Relaxed structures from a DFT study of the reaction C2H5O* → C2H4 + OH* at a full inhibitor layer of ethanol (bound by EtOH + OH* → C2H5O* + H2O; 5.6 per nm²) on Cu2O(100) with 5.6 bridging OH per nm² (a model of copper's native oxide)

They can include metastable forms and reference structures, such as a clean host or a free molecule. Learned potentials proposed many of the starting structures, and made any amorphous part.

A slab (C14Cu64H44O40), relaxed in r2SCAN+rVV10 with the first 56 atoms held:
162
Lattice="11.9648 0 0 0 11.9648 0 0 0 27.5" pbc="T T F"
H 2.984 0.804 6.008
H 8.967 0.816 6.012
H 5.975 3.802 6.002
H 11.955 3.81 6.005
H 2.991 6.791 6.003
H 8.97 6.787 6
H 5.982 9.79 6.003
H 11.963 9.783 6.015
O 5.976 2.989 6.521
O 11.957 2.994 6.521
O 2.989 5.976 6.522
O 8.971 5.975 6.521
O 5.98 8.975 6.521
O 11.962 8.967 6.53
O 2.984 11.954 6.526
O 8.966 11.963 6.525
Cu 1.565 0.014 7.71
Cu 4.402 0.014 7.711
Cu 7.549 0.019 7.711
Cu 10.384 0.017 7.71
Cu 1.411 3.013 7.706
Cu 4.558 3.011 7.706
Cu 7.394 3.013 7.707
Cu 10.54 3.014 7.707
Cu 1.57 6.001 7.706
Cu 4.406 5.999 7.708
Cu 7.552 5.999 7.706
Cu 10.388 6.001 7.708
Cu 1.416 8.988 7.714
Cu 4.563 8.997 7.706
Cu 7.397 8.995 7.708
Cu 10.542 8.988 7.713
O 5.975 0.001 8.656
O 2.984 2.989 8.651
O 8.967 2.991 8.653
O 5.98 5.982 8.652
O 11.962 5.983 8.652
O 2.992 8.972 8.655
O 8.968 8.971 8.656
O 11.957 11.963 8.655
Cu 2.983 1.487 9.713
Cu 5.978 1.505 9.71
Cu 8.969 1.488 9.714
Cu 11.959 1.503 9.708
Cu 2.985 4.491 9.708
Cu 5.98 4.481 9.716
Cu 8.97 4.493 9.71
Cu 11.96 4.482 9.714
Cu 2.989 7.469 9.715
Cu 5.978 7.486 9.708
Cu 8.969 7.469 9.718
Cu 11.961 7.485 9.71
Cu 2.986 10.476 9.71
Cu 5.977 10.463 9.717
Cu 8.969 10.476 9.71
Cu 11.958 10.46 9.715
O 5.994 2.989 10.793
O 11.962 2.99 10.788
O 2.975 5.978 10.786
O 8.988 5.978 10.79
O 5.963 8.97 10.789
O 11.952 8.97 10.792
O 2.986 11.962 10.792
O 8.966 11.962 10.79
Cu 4.477 5.961 11.843
Cu 1.498 0.002 11.872
Cu 4.467 0.006 11.887
Cu 10.445 0.016 11.882
Cu 1.482 3.002 11.871
Cu 4.502 2.985 11.867
Cu 7.472 2.991 11.889
Cu 10.487 2.99 11.882
Cu 1.498 5.984 11.878
Cu 7.5 5.955 11.863
Cu 10.459 5.984 11.894
Cu 1.463 8.973 11.889
Cu 4.472 8.967 11.863
Cu 7.445 8.968 11.875
Cu 10.464 8.966 11.872
Cu 7.481 11.964 11.873
O 5.982 0.01 12.932
O 11.956 0.028 12.925
O 2.994 3.006 12.915
O 8.986 2.999 12.936
O 5.985 5.931 12.894
O 0.002 5.994 12.943
O 2.976 8.972 12.929
O 8.955 8.962 12.92
Cu 2.957 1.412 13.831
Cu 8.928 1.407 13.85
Cu 5.925 7.52 13.815
Cu 5.947 10.382 13.849
Cu 11.898 10.397 13.835
Cu 0.086 1.594 13.886
Cu 6.005 1.587 13.881
Cu 0.032 4.414 13.876
Cu 5.938 4.374 13.867
Cu 3.059 4.584 13.858
Cu 8.996 4.575 13.881
Cu 3.044 7.395 13.872
Cu 8.913 7.38 13.852
Cu 0.002 7.578 13.874
Cu 8.963 10.536 13.869
Cu 3.013 10.557 13.861
O 2.909 0.011 15.044
O 5.818 8.94 14.998
O 8.871 11.959 15.046
O 0.036 3.01 15.078
O 5.889 2.986 15.092
O 3.062 5.986 15.075
O 8.865 5.986 15.072
O 11.848 8.999 15.051
H 3.909 5.99 15.54
H 4.884 0.133 15.698
H 10.841 0.114 15.719
H 2.013 3.114 15.747
H 7.866 3.155 15.732
H 10.829 6.227 15.727
H 1.855 9.218 15.687
H 7.727 8.915 15.833
C 3.863 0.107 16.108
C 9.816 0.068 16.12
C 0.986 3.084 16.148
C 6.85 3.072 16.149
C 9.815 6.102 16.137
C 6.671 8.891 16.144
C 0.844 9.115 16.108
H 6.64 6.753 16.366
H 7.005 0.959 16.525
H 10.05 3.993 16.499
H 1.055 7.009 16.503
H 9.899 9.922 16.518
H 1.033 0.973 16.555
H 3.698 1.065 16.616
H 0.626 10.043 16.65
H 3.927 9.972 16.571
H 9.637 1.009 16.655
H 0.822 4.03 16.678
H 6.655 4.001 16.7
H 9.578 7.019 16.693
H 6.485 9.793 16.74
C 6.392 7.644 16.953
C 0.797 7.927 17.04
C 0.831 1.908 17.086
C 6.772 1.878 17.072
C 9.779 4.899 17.052
C 3.727 10.921 17.077
C 9.676 10.851 17.051
H 5.338 7.605 17.243
H 5.778 1.79 17.514
H 11.785 1.874 17.497
H 8.788 4.769 17.488
H 11.771 7.819 17.486
H 8.664 10.796 17.457
H 2.724 10.889 17.508
H 1.526 8.06 17.844
H 1.539 1.992 17.915
H 7.5 1.987 17.881
H 10.5 5.03 17.864
H 7.001 7.631 17.861
H 10.379 10.945 17.884
H 4.448 11.034 17.891
